Relaxed structures from a DFT study of Se on W's site in free-standing monolayer WSe2 (2H) under 2% biaxial tension

They can include metastable forms and reference structures, such as a clean host or a free molecule. Learned potentials proposed many of the starting structures, and made any amorphous part.

A slab (Se73W35), relaxed in HSE06:
108
Lattice="20.1177 0 0 -10.0589 17.4225 0 0 0 19" pbc="T T F"
Se -6.645 13.491 7.843
Se 6.645 13.491 7.843
Se -8.149 16.386 7.835
Se 8.149 16.387 7.834
Se 3.337 1.943 7.883
Se 6.712 1.937 7.863
Se 10.059 1.937 7.859
Se 13.406 1.937 7.863
Se 16.78 1.944 7.884
Se -0.001 2.066 7.891
Se 5.032 4.844 7.86
Se 8.384 4.837 7.858
Se 11.734 4.837 7.858
Se 15.086 4.844 7.86
Se -1.69 4.913 7.854
Se 1.689 4.913 7.854
Se 6.706 7.736 7.858
Se 10.059 7.735 7.859
Se 13.412 7.736 7.858
Se -3.355 7.763 7.852
Se 0 7.772 7.853
Se 3.356 7.763 7.852
Se -5.014 10.63 7.855
Se -1.67 10.646 7.853
Se 1.67 10.646 7.853
Se 5.015 10.63 7.855
Se 8.38 10.631 7.86
Se 11.738 10.631 7.86
Se -3.323 13.529 7.855
Se 0 13.542 7.855
Se 3.323 13.529 7.855
Se 10.059 13.535 7.873
Se -4.93 16.42 7.851
Se -1.649 16.446 7.851
Se 1.649 16.446 7.852
Se 4.929 16.42 7.851
W 5.029 2.907 9.499
W 8.386 2.904 9.498
W 11.732 2.905 9.498
W 15.088 2.908 9.499
W -1.658 2.997 9.501
W 1.658 2.996 9.5
W -3.369 5.849 9.499
W 3.369 5.849 9.498
W 6.71 5.804 9.498
W 10.059 5.803 9.498
W 13.408 5.805 9.498
W 0 5.859 9.499
W -5.028 8.709 9.498
W -1.677 8.725 9.498
W 1.678 8.725 9.498
W 5.029 8.709 9.498
W 8.381 8.701 9.498
W 11.737 8.701 9.498
W -6.685 11.585 9.499
W -3.339 11.601 9.498
W 0 11.612 9.498
W 3.339 11.601 9.498
W 6.685 11.585 9.499
W 10.059 11.59 9.499
W -8.271 14.448 9.501
W 8.271 14.449 9.5
W -4.988 14.482 9.5
W -1.661 14.512 9.499
W 1.661 14.512 9.499
W 4.988 14.482 9.5
Se 10.061 16.534 9.501
W -6.569 17.399 9.5
W -3.3 17.412 9.499
W 0 17.419 9.499
W 3.3 17.412 9.5
W 6.568 17.399 9.5
Se 3.338 1.944 11.117
Se 6.713 1.937 11.135
Se 10.059 1.938 11.138
Se 13.405 1.938 11.136
Se 16.779 1.944 11.117
Se 0 2.072 11.114
Se 5.033 4.845 11.137
Se 8.384 4.838 11.138
Se 11.733 4.838 11.138
Se 15.085 4.845 11.137
Se -1.69 4.916 11.145
Se 1.69 4.915 11.144
Se 6.707 7.736 11.137
Se 10.059 7.735 11.137
Se 13.411 7.736 11.138
Se -3.355 7.764 11.144
Se 0 7.773 11.143
Se 3.356 7.763 11.144
Se -5.014 10.629 11.141
Se -1.669 10.646 11.143
Se 1.67 10.646 11.143
Se 5.015 10.629 11.141
Se 8.38 10.63 11.137
Se 11.738 10.63 11.138
Se -3.322 13.528 11.142
Se 0 13.541 11.142
Se 3.322 13.528 11.142
Se 10.059 13.534 11.127
Se -4.929 16.42 11.149
Se -1.649 16.446 11.146
Se 1.649 16.445 11.146
Se 4.929 16.42 11.149
Se -6.644 13.49 11.156
Se 6.645 13.49 11.156
Se -8.15 16.388 11.166
Se 8.15 16.388 11.166

A slab (Se73W35, net moment 2 μB), relaxed in HSE06:
108
Lattice="20.1177 0 0 -10.0589 17.4225 0 0 0 19" pbc="T T F"
Se -1.687 4.93 7.847
Se 1.687 4.929 7.847
Se -8.185 16.379 7.809
Se -4.946 16.412 7.83
Se 4.947 16.413 7.831
Se 8.187 16.381 7.81
Se 3.315 1.94 7.895
Se 6.705 1.932 7.863
Se 10.059 1.933 7.859
Se 13.412 1.932 7.863
Se 16.8 1.941 7.894
Se -0.001 2.119 7.851
Se 5.029 4.839 7.861
Se 8.382 4.831 7.862
Se 11.736 4.831 7.862
Se 15.088 4.84 7.861
Se 6.707 7.733 7.86
Se 10.059 7.728 7.859
Se 13.41 7.733 7.86
Se -3.359 7.767 7.856
Se 0 7.782 7.856
Se 3.359 7.767 7.855
Se -5.018 10.632 7.855
Se 5.019 10.632 7.855
Se 8.381 10.626 7.861
Se 11.737 10.625 7.861
Se -1.672 10.652 7.856
Se 1.672 10.653 7.855
Se -6.662 13.497 7.855
Se -3.33 13.531 7.858
Se 0 13.546 7.855
Se 3.331 13.531 7.858
Se 6.663 13.498 7.855
Se 10.059 13.523 7.861
Se -1.658 16.447 7.858
Se 1.659 16.447 7.858
W 5.028 2.904 9.5
W 8.383 2.896 9.5
W 11.734 2.896 9.5
W 15.089 2.905 9.5
W -1.657 3.035 9.499
W 1.655 3.035 9.5
W -3.367 5.848 9.5
W 3.366 5.848 9.499
W 6.706 5.802 9.5
W 10.059 5.797 9.5
W 13.411 5.802 9.5
W 0 5.866 9.5
W -1.68 8.732 9.5
W 1.68 8.732 9.5
W 5.033 8.712 9.5
W 8.383 8.695 9.5
W 11.734 8.695 9.5
W 15.084 8.711 9.5
W -3.345 11.603 9.5
W 0 11.618 9.5
W 3.345 11.603 9.5
W 6.69 11.582 9.5
W 10.059 11.589 9.5
W 13.429 11.581 9.5
W -8.313 14.447 9.5
W 8.315 14.448 9.5
W -4.997 14.491 9.5
W -1.664 14.511 9.5
W 1.665 14.511 9.5
W 4.997 14.492 9.5
Se 10.062 16.629 9.501
W -6.558 17.369 9.5
W -3.325 17.408 9.5
W 0 17.42 9.5
W 3.326 17.408 9.5
W 6.558 17.371 9.5
Se 3.316 1.94 11.105
Se 6.704 1.932 11.137
Se 10.059 1.933 11.141
Se 13.413 1.932 11.137
Se 16.801 1.941 11.105
Se 0 2.118 11.148
Se 5.029 4.839 11.138
Se 8.381 4.831 11.138
Se 11.735 4.831 11.138
Se 15.088 4.84 11.139
Se 6.707 7.733 11.14
Se 10.059 7.728 11.14
Se 13.41 7.733 11.14
Se -3.358 7.767 11.144
Se 0 7.782 11.144
Se 3.359 7.767 11.144
Se -5.018 10.631 11.145
Se 5.019 10.632 11.145
Se 8.381 10.626 11.139
Se 11.737 10.625 11.139
Se -1.672 10.652 11.144
Se 1.672 10.652 11.144
Se -6.662 13.497 11.146
Se -3.33 13.531 11.142
Se 0 13.546 11.145
Se 3.331 13.531 11.142
Se 6.664 13.498 11.145
Se 10.059 13.523 11.139
Se -1.658 16.447 11.143
Se 1.659 16.447 11.143
Se -1.687 4.929 11.153
Se 1.687 4.93 11.153
Se -8.186 16.379 11.191
Se -4.946 16.413 11.17
Se 4.947 16.413 11.17
Se 8.188 16.381 11.19

A slab (Se73W35), relaxed in HSE06:
108
Lattice="20.1177 0 0 -10.0589 17.4225 0 0 0 19" pbc="T T F"
Se -6.647 13.493 7.845
Se 6.648 13.493 7.845
Se -8.156 16.387 7.831
Se -4.933 16.42 7.849
Se 4.933 16.42 7.849
Se 8.156 16.386 7.831
Se 3.335 1.945 7.885
Se 6.712 1.937 7.863
Se 10.059 1.938 7.86
Se 13.406 1.937 7.863
Se 16.783 1.945 7.885
Se 0 2.079 7.883
Se 5.032 4.845 7.862
Se 8.384 4.837 7.86
Se 11.734 4.837 7.86
Se 15.086 4.845 7.862
Se -1.689 4.918 7.854
Se 1.69 4.918 7.854
Se 6.707 7.737 7.861
Se 10.059 7.735 7.861
Se 13.411 7.737 7.861
Se -3.356 7.765 7.854
Se 0 7.775 7.855
Se 3.356 7.765 7.854
Se -5.015 10.631 7.857
Se -1.67 10.649 7.855
Se 1.67 10.649 7.855
Se 5.015 10.631 7.857
Se 8.38 10.631 7.861
Se 11.738 10.631 7.861
Se -3.324 13.53 7.857
Se 0 13.543 7.856
Se 3.324 13.53 7.857
Se 10.059 13.534 7.872
Se -1.65 16.447 7.853
Se 1.651 16.447 7.853
W 5.03 2.908 9.5
W 8.385 2.904 9.5
W 11.732 2.904 9.5
W 15.088 2.908 9.5
W -1.658 3.003 9.5
W 1.658 3.003 9.5
W 6.709 5.805 9.5
W 10.059 5.803 9.5
W 13.409 5.805 9.5
W -3.369 5.85 9.5
W 0 5.862 9.5
W 3.369 5.85 9.5
W -5.029 8.71 9.5
W -1.678 8.728 9.5
W 1.678 8.728 9.5
W 5.029 8.71 9.5
W 8.382 8.701 9.5
W 11.736 8.701 9.5
W -6.686 11.585 9.5
W -3.34 11.603 9.5
W 0 11.614 9.5
W 3.34 11.603 9.5
W 6.686 11.585 9.5
W 10.059 11.591 9.5
W -8.278 14.45 9.5
W 8.278 14.45 9.5
W -4.99 14.484 9.5
W -1.662 14.513 9.5
W 1.662 14.513 9.5
W 4.99 14.484 9.5
Se 10.059 16.555 9.5
W -6.569 17.396 9.5
W -3.303 17.413 9.5
W 0 17.42 9.5
W 3.303 17.413 9.5
W 6.569 17.396 9.5
Se 3.335 1.945 11.115
Se 6.712 1.937 11.137
Se 10.059 1.938 11.14
Se 13.406 1.937 11.137
Se 16.783 1.945 11.115
Se 0 2.078 11.117
Se 5.032 4.845 11.139
Se 8.384 4.837 11.14
Se 11.734 4.837 11.14
Se 15.086 4.845 11.139
Se -1.689 4.918 11.146
Se 1.69 4.918 11.146
Se 6.707 7.737 11.14
Se 10.059 7.735 11.139
Se 13.411 7.737 11.14
Se -3.356 7.765 11.146
Se 0 7.775 11.145
Se 3.356 7.765 11.146
Se -5.015 10.631 11.144
Se -1.67 10.649 11.145
Se 1.67 10.649 11.145
Se 5.015 10.631 11.144
Se 8.38 10.631 11.139
Se 11.738 10.631 11.139
Se -3.324 13.53 11.143
Se 0 13.543 11.144
Se 3.324 13.53 11.143
Se 10.059 13.534 11.129
Se -1.65 16.447 11.147
Se 1.651 16.447 11.147
Se -6.647 13.493 11.155
Se 6.648 13.493 11.155
Se -8.156 16.386 11.169
Se -4.933 16.42 11.151
Se 4.933 16.42 11.151
Se 8.157 16.386 11.169

A slab (Se73W35, charge +2), relaxed in HSE06:
108
Lattice="20.1177 0 0 -10.0589 17.4225 0 0 0 19" pbc="T T F"
Se -1.692 4.957 7.829
Se 1.691 4.951 7.83
Se 5.02 10.627 7.849
Se 0 13.545 7.849
Se 10.059 13.501 7.848
Se -8.158 16.375 7.831
Se -4.93 16.405 7.824
Se 4.929 16.404 7.821
Se 8.159 16.373 7.827
Se 3.307 1.925 7.902
Se 6.703 1.939 7.862
Se 10.059 1.934 7.851
Se 13.414 1.94 7.86
Se 16.81 1.925 7.895
Se -0.002 2.156 7.863
Se 5.033 4.837 7.853
Se 8.383 4.831 7.86
Se 11.736 4.832 7.86
Se 15.086 4.839 7.853
Se 6.711 7.73 7.854
Se 10.06 7.723 7.853
Se 13.409 7.731 7.855
Se -3.362 7.768 7.857
Se 0 7.787 7.854
Se 3.363 7.767 7.855
Se -5.019 10.628 7.85
Se 8.38 10.614 7.857
Se 11.739 10.615 7.858
Se -1.673 10.654 7.852
Se 1.673 10.654 7.851
Se -6.664 13.488 7.852
Se -3.329 13.528 7.859
Se 3.329 13.528 7.857
Se 6.666 13.488 7.85
Se -1.659 16.451 7.859
Se 1.658 16.451 7.858
W 10.059 0.008 9.5
W 5.025 2.911 9.501
W 8.389 2.893 9.5
W 11.73 2.894 9.499
W 15.094 2.911 9.497
W -1.647 3.084 9.493
W 1.648 3.084 9.504
W -3.371 5.839 9.499
W 3.373 5.839 9.498
W 6.703 5.802 9.499
W 10.059 5.798 9.499
W 13.416 5.802 9.499
W 0.001 5.865 9.499
W -1.68 8.735 9.499
W 1.682 8.735 9.498
W 5.041 8.71 9.498
W 8.386 8.686 9.499
W 11.733 8.687 9.499
W 15.078 8.71 9.5
W -3.348 11.599 9.5
W 0.001 11.62 9.499
W 3.349 11.598 9.498
W 6.689 11.574 9.498
W 10.059 11.577 9.499
W 13.43 11.575 9.5
W -8.326 14.424 9.5
W 8.327 14.425 9.498
W -5 14.494 9.501
W -1.659 14.511 9.5
W 1.661 14.511 9.499
W 5 14.494 9.498
Se 10.06 16.617 9.498
W -6.54 17.349 9.501
W 6.542 17.347 9.497
W -3.336 17.413 9.501
W 3.335 17.414 9.498
Se 3.31 1.925 11.102
Se 6.704 1.94 11.139
Se 10.06 1.934 11.148
Se 13.416 1.94 11.137
Se 16.813 1.925 11.096
Se 0.004 2.156 11.134
Se 5.033 4.84 11.145
Se 8.383 4.831 11.138
Se 11.736 4.831 11.138
Se 15.086 4.837 11.144
Se 6.71 7.731 11.143
Se 10.059 7.723 11.145
Se 13.408 7.731 11.144
Se -3.362 7.767 11.143
Se 0.001 7.787 11.144
Se 3.364 7.767 11.141
Se -5.019 10.627 11.149
Se 5.02 10.627 11.148
Se 8.38 10.614 11.14
Se 11.738 10.615 11.141
Se -1.672 10.653 11.147
Se 1.674 10.653 11.146
Se -6.665 13.488 11.149
Se -3.328 13.528 11.142
Se 0.001 13.545 11.15
Se 3.33 13.528 11.14
Se 6.665 13.488 11.146
Se 10.058 13.501 11.149
Se -1.657 16.451 11.141
Se 1.659 16.451 11.14
Se -1.689 4.951 11.167
Se 1.694 4.957 11.168
Se -8.162 16.374 11.168
Se -4.929 16.404 11.179
Se 4.931 16.405 11.174
Se 8.16 16.375 11.168

A slab (Se73W35, charge -1, net moment 1 μB), relaxed in r2SCAN+rVV10:
108
Lattice="20.191 0 0 -10.0955 17.4859 0 0 0 19" pbc="T T F"
Se 6.674 13.55 7.846
Se -6.674 13.551 7.846
Se -8.194 16.457 7.808
Se -4.959 16.481 7.839
Se 4.959 16.48 7.839
Se 8.195 16.456 7.807
Se 6.733 1.941 7.861
Se 10.096 1.944 7.858
Se 13.459 1.941 7.861
Se 3.345 1.956 7.88
Se 16.847 1.956 7.88
Se 0 2.071 7.866
Se -1.692 4.924 7.853
Se 1.692 4.923 7.853
Se 5.048 4.862 7.861
Se 8.413 4.855 7.858
Se 11.778 4.855 7.858
Se 15.143 4.862 7.86
Se -3.367 7.792 7.851
Se 0 7.8 7.853
Se 3.367 7.792 7.851
Se 6.731 7.768 7.858
Se 10.096 7.766 7.859
Se 13.46 7.768 7.858
Se -5.034 10.673 7.854
Se -1.676 10.688 7.852
Se 1.676 10.688 7.852
Se 5.033 10.672 7.854
Se 8.411 10.677 7.858
Se 11.779 10.677 7.858
Se -3.336 13.582 7.853
Se 0 13.593 7.853
Se 3.336 13.581 7.853
Se 10.095 13.598 7.872
Se -1.659 16.507 7.851
Se 1.66 16.507 7.851
W 5.047 2.917 9.5
W 8.415 2.913 9.5
W 11.777 2.913 9.499
W 15.145 2.917 9.499
W -1.667 3.001 9.5
W 1.668 3 9.5
W 6.733 5.829 9.5
W 10.096 5.825 9.5
W 13.459 5.829 9.499
W -3.375 5.871 9.499
W 0 5.878 9.5
W 3.375 5.87 9.5
W -5.046 8.743 9.499
W 5.046 8.743 9.5
W 8.412 8.738 9.5
W 11.779 8.738 9.5
W -1.684 8.76 9.5
W 1.684 8.76 9.5
W -6.711 11.632 9.5
W -3.351 11.647 9.499
W 3.351 11.647 9.5
W 6.71 11.631 9.5
W 10.095 11.642 9.5
W 0 11.657 9.499
W -8.306 14.523 9.5
W -5.006 14.541 9.5
W 5.006 14.541 9.5
W 8.305 14.523 9.5
W -1.667 14.566 9.499
W 1.667 14.566 9.499
Se 10.096 16.627 9.501
W -6.586 17.468 9.5
W -3.322 17.471 9.5
W 0 17.482 9.499
W 3.323 17.47 9.499
W 6.587 17.467 9.5
Se 6.734 1.941 11.138
Se 10.096 1.944 11.141
Se 13.459 1.941 11.138
Se 3.345 1.956 11.12
Se 16.847 1.957 11.12
Se 0 2.072 11.134
Se -1.692 4.924 11.147
Se 1.692 4.923 11.147
Se 5.048 4.862 11.139
Se 8.414 4.855 11.141
Se 11.778 4.855 11.141
Se 15.143 4.862 11.139
Se -3.367 7.792 11.148
Se 0 7.801 11.146
Se 3.366 7.792 11.148
Se 6.731 7.768 11.142
Se 10.096 7.766 11.141
Se 13.461 7.768 11.141
Se -5.033 10.673 11.145
Se -1.676 10.688 11.147
Se 1.676 10.688 11.147
Se 5.033 10.672 11.145
Se 8.411 10.677 11.141
Se 11.78 10.677 11.141
Se -3.336 13.581 11.146
Se 0 13.593 11.146
Se 3.336 13.581 11.146
Se 10.095 13.598 11.128
Se -1.659 16.507 11.148
Se 1.66 16.507 11.148
Se 6.674 13.55 11.154
Se -6.674 13.55 11.154
Se -8.194 16.457 11.193
Se -4.958 16.481 11.161
Se 4.959 16.481 11.16
Se 8.194 16.457 11.193

A slab (Se73W35, charge -1, net moment 1 μB), relaxed in HSE06:
108
Lattice="20.1177 0 0 -10.0589 17.4225 0 0 0 19" pbc="T T F"
Se -6.652 13.497 7.85
Se -8.175 16.389 7.814
Se -4.944 16.418 7.842
Se 4.944 16.418 7.843
Se 8.176 16.39 7.815
Se 3.33 1.948 7.884
Se 6.708 1.931 7.865
Se 10.059 1.933 7.863
Se 13.41 1.931 7.866
Se 16.786 1.948 7.885
Se -0.001 2.07 7.874
Se 5.029 4.842 7.864
Se 8.382 4.834 7.862
Se 11.735 4.834 7.862
Se 15.088 4.843 7.865
Se -1.687 4.909 7.855
Se 1.686 4.909 7.854
Se 6.706 7.737 7.862
Se 10.059 7.734 7.863
Se 13.412 7.737 7.862
Se -3.355 7.763 7.855
Se 0 7.773 7.856
Se 3.355 7.764 7.855
Se -5.015 10.632 7.858
Se -1.67 10.648 7.856
Se 1.671 10.648 7.856
Se 5.016 10.632 7.858
Se 8.381 10.634 7.862
Se 11.737 10.634 7.862
Se -3.326 13.53 7.858
Se 0 13.542 7.857
Se 3.326 13.531 7.858
Se 6.652 13.498 7.85
Se 10.059 13.543 7.874
Se -1.654 16.444 7.855
Se 1.655 16.444 7.856
W 5.029 2.905 9.5
W 8.384 2.9 9.5
W 11.734 2.9 9.5
W 15.089 2.905 9.501
W -1.665 2.997 9.5
W 1.664 2.997 9.5
W -3.363 5.85 9.5
W 3.363 5.849 9.5
W 6.709 5.805 9.5
W 10.059 5.8 9.5
W 13.409 5.805 9.5
W 0 5.858 9.5
W -5.028 8.71 9.5
W -1.678 8.728 9.5
W 1.678 8.728 9.5
W 5.028 8.71 9.5
W 8.382 8.702 9.5
W 11.736 8.702 9.5
W -6.687 11.586 9.5
W -3.339 11.603 9.5
W 0 11.614 9.5
W 3.34 11.603 9.5
W 6.687 11.586 9.5
W 10.059 11.596 9.5
W -8.282 14.461 9.5
W -4.991 14.485 9.5
W -1.662 14.511 9.5
W 1.663 14.511 9.501
W 4.991 14.485 9.501
W 8.283 14.461 9.5
Se 10.06 16.579 9.501
W -6.565 17.398 9.5
W -3.312 17.403 9.5
W 0 17.415 9.5
W 3.312 17.404 9.501
W 6.565 17.399 9.501
Se 3.33 1.948 11.115
Se 6.707 1.931 11.135
Se 10.059 1.933 11.138
Se 13.41 1.931 11.135
Se 16.787 1.948 11.116
Se 0 2.07 11.126
Se 5.029 4.842 11.135
Se 8.382 4.834 11.138
Se 11.735 4.834 11.138
Se 15.088 4.843 11.136
Se -1.686 4.909 11.145
Se 1.686 4.909 11.145
Se 6.706 7.737 11.138
Se 10.059 7.734 11.138
Se 13.412 7.737 11.139
Se -3.355 7.764 11.145
Se 0 7.773 11.143
Se 3.355 7.763 11.145
Se -5.015 10.632 11.142
Se -1.67 10.648 11.144
Se 1.67 10.648 11.144
Se 5.016 10.632 11.142
Se 8.381 10.634 11.138
Se 11.737 10.634 11.138
Se -3.326 13.53 11.143
Se 0 13.542 11.143
Se 3.326 13.53 11.143
Se 10.059 13.543 11.127
Se -1.654 16.444 11.145
Se 1.654 16.444 11.146
Se -6.652 13.497 11.151
Se 6.652 13.498 11.151
Se -8.175 16.389 11.186
Se -4.944 16.418 11.158
Se 4.945 16.418 11.159
Se 8.177 16.39 11.185

A slab (Se73W35, charge -2), relaxed in r2SCAN+rVV10:
108
Lattice="20.191 0 0 -10.0955 17.4859 0 0 0 19" pbc="T T F"
Se 0.001 2.066 7.847
Se -6.678 13.559 7.85
Se 6.677 13.558 7.849
Se -8.199 16.474 7.803
Se -4.966 16.482 7.833
Se 4.966 16.481 7.833
Se 8.201 16.473 7.804
Se 6.734 1.936 7.865
Se 10.096 1.941 7.862
Se 13.459 1.935 7.866
Se 3.35 1.961 7.875
Se 16.844 1.96 7.876
Se -1.686 4.907 7.858
Se 1.687 4.906 7.858
Se 5.047 4.862 7.865
Se 8.413 4.855 7.861
Se 11.78 4.855 7.862
Se 15.145 4.861 7.866
Se -3.365 7.789 7.854
Se 0 7.798 7.856
Se 3.364 7.789 7.854
Se 6.73 7.772 7.86
Se 10.096 7.77 7.862
Se 13.461 7.772 7.86
Se -5.034 10.677 7.858
Se -1.677 10.688 7.854
Se 1.676 10.688 7.854
Se 5.033 10.676 7.858
Se 8.413 10.685 7.86
Se 11.777 10.685 7.86
Se -3.338 13.585 7.855
Se 0 13.592 7.855
Se 3.338 13.585 7.855
Se 10.095 13.615 7.875
Se -1.661 16.504 7.854
Se 1.662 16.504 7.854
W 5.046 2.913 9.501
W 8.415 2.912 9.501
W 11.777 2.911 9.501
W 15.147 2.912 9.501
W -1.686 2.984 9.501
W 1.689 2.983 9.501
W 6.734 5.834 9.501
W 10.096 5.826 9.501
W 13.458 5.833 9.501
W -3.367 5.867 9.501
W 0 5.873 9.501
W 3.367 5.868 9.501
W -5.046 8.744 9.501
W 5.046 8.744 9.501
W 8.412 8.744 9.501
W 11.78 8.744 9.501
W -1.684 8.761 9.501
W 1.683 8.761 9.501
W -6.713 11.637 9.501
W 6.712 11.636 9.501
W -3.35 11.651 9.501
W 0 11.656 9.501
W 3.349 11.651 9.501
W 10.095 11.654 9.501
W -8.306 14.541 9.5
W -5.007 14.549 9.501
W 5.006 14.548 9.501
W 8.305 14.54 9.5
W -1.667 14.564 9.501
W 1.667 14.564 9.501
Se 10.097 16.658 9.5
W -6.572 17.482 9.501
W -3.33 17.459 9.501
W 0 17.478 9.501
W 3.33 17.458 9.501
W 6.573 17.48 9.501
Se 6.734 1.936 11.137
Se 10.096 1.941 11.141
Se 13.459 1.935 11.137
Se 3.35 1.961 11.126
Se 16.844 1.96 11.126
Se -1.686 4.907 11.144
Se 1.687 4.906 11.144
Se 5.047 4.862 11.136
Se 8.413 4.855 11.141
Se 11.78 4.855 11.141
Se 15.145 4.861 11.137
Se -3.365 7.789 11.148
Se 0 7.798 11.146
Se 3.364 7.789 11.148
Se 6.731 7.772 11.142
Se 10.096 7.77 11.14
Se 13.461 7.772 11.142
Se -5.034 10.677 11.144
Se -1.677 10.688 11.148
Se 1.676 10.688 11.148
Se 5.033 10.676 11.144
Se 8.413 10.685 11.142
Se 11.777 10.685 11.142
Se -3.339 13.585 11.147
Se 0 13.592 11.148
Se 3.338 13.585 11.147
Se 10.095 13.616 11.125
Se -1.661 16.504 11.148
Se 1.661 16.504 11.149
Se 0.001 2.064 11.154
Se -6.678 13.56 11.152
Se 6.678 13.559 11.152
Se -8.201 16.475 11.197
Se -4.966 16.482 11.169
Se 4.966 16.481 11.169
Se 8.203 16.474 11.195

A slab (Se73W35, charge -2), relaxed in r2SCAN+rVV10:
108
Lattice="20.191 0 0 -10.0955 17.4859 0 0 0 19" pbc="T T F"
Se -8.008 16.28 7.496
Se 1.687 4.94 7.83
Se -3.361 7.78 7.844
Se 1.683 10.685 7.847
Se -3.303 13.564 7.835
Se 6.66 13.555 7.829
Se 1.677 16.506 7.844
Se 3.281 1.893 7.919
Se 6.716 1.939 7.852
Se 10.093 1.943 7.86
Se 13.461 1.94 7.861
Se 16.837 1.936 7.858
Se 0 2.056 7.877
Se 5.034 4.84 7.865
Se -1.69 4.902 7.856
Se 8.407 4.855 7.861
Se 11.776 4.858 7.855
Se 15.145 4.858 7.861
Se 0 7.796 7.851
Se 3.368 7.789 7.852
Se 6.732 7.77 7.856
Se 10.094 7.777 7.86
Se 13.459 7.773 7.86
Se -5.018 10.661 7.852
Se -1.665 10.678 7.85
Se 5.034 10.673 7.852
Se 8.42 10.705 7.865
Se 11.774 10.699 7.852
Se -6.637 13.533 7.867
Se 0.015 13.588 7.85
Se 3.343 13.587 7.851
Se 10.096 13.697 7.919
Se -4.944 16.467 7.867
Se -1.647 16.5 7.852
Se 5.005 16.498 7.856
Se 8.316 16.458 7.878
W 6.792 0 9.498
W 5.031 2.887 9.498
W 8.4 2.907 9.497
W 11.776 2.917 9.497
W 15.153 2.908 9.497
W -1.71 2.969 9.497
W 1.618 3.056 9.498
W 6.723 5.826 9.497
W 10.095 5.828 9.497
W 13.457 5.828 9.497
W -3.368 5.866 9.497
W 0.009 5.874 9.497
W 3.363 5.862 9.497
W -5.032 8.735 9.497
W -1.683 8.749 9.496
W 5.047 8.743 9.497
W 8.41 8.75 9.497
W 1.684 8.759 9.497
W 11.778 8.757 9.497
W -6.7 11.603 9.498
W -3.334 11.644 9.497
W 3.352 11.648 9.496
W 6.7 11.641 9.497
W 0.011 11.65 9.496
W 10.11 11.684 9.498
W -4.946 14.512 9.498
W 5.013 14.54 9.497
W -8.246 14.633 9.499
W -1.655 14.551 9.497
W 1.676 14.569 9.496
W 8.258 14.556 9.498
Se -9.316 17.033 9.5
W -6.701 17.31 9.499
W 0.015 17.476 9.497
W 3.331 17.469 9.497
W 6.669 17.481 9.497
Se 3.281 1.895 11.078
Se 6.717 1.939 11.143
Se 10.094 1.942 11.134
Se 13.461 1.94 11.132
Se 16.837 1.936 11.136
Se 0 2.057 11.119
Se 5.034 4.841 11.13
Se -1.69 4.903 11.138
Se 8.408 4.855 11.134
Se 11.776 4.858 11.139
Se 15.146 4.858 11.132
Se -3.361 7.78 11.149
Se 0 7.797 11.142
Se 3.368 7.79 11.142
Se 6.731 7.77 11.138
Se 10.095 7.777 11.134
Se 13.46 7.773 11.134
Se -5.017 10.661 11.142
Se -1.664 10.678 11.142
Se 1.683 10.685 11.146
Se 5.033 10.673 11.142
Se 8.42 10.705 11.13
Se 11.775 10.699 11.143
Se -6.636 13.533 11.129
Se 0.016 13.588 11.142
Se 3.343 13.587 11.142
Se 10.095 13.696 11.078
Se -4.942 16.466 11.129
Se -1.646 16.5 11.142
Se 1.677 16.506 11.148
Se 5.004 16.498 11.138
Se 8.315 16.458 11.118
Se 1.686 4.941 11.165
Se -3.302 13.563 11.159
Se 6.659 13.554 11.165
Se -8.007 16.28 11.504
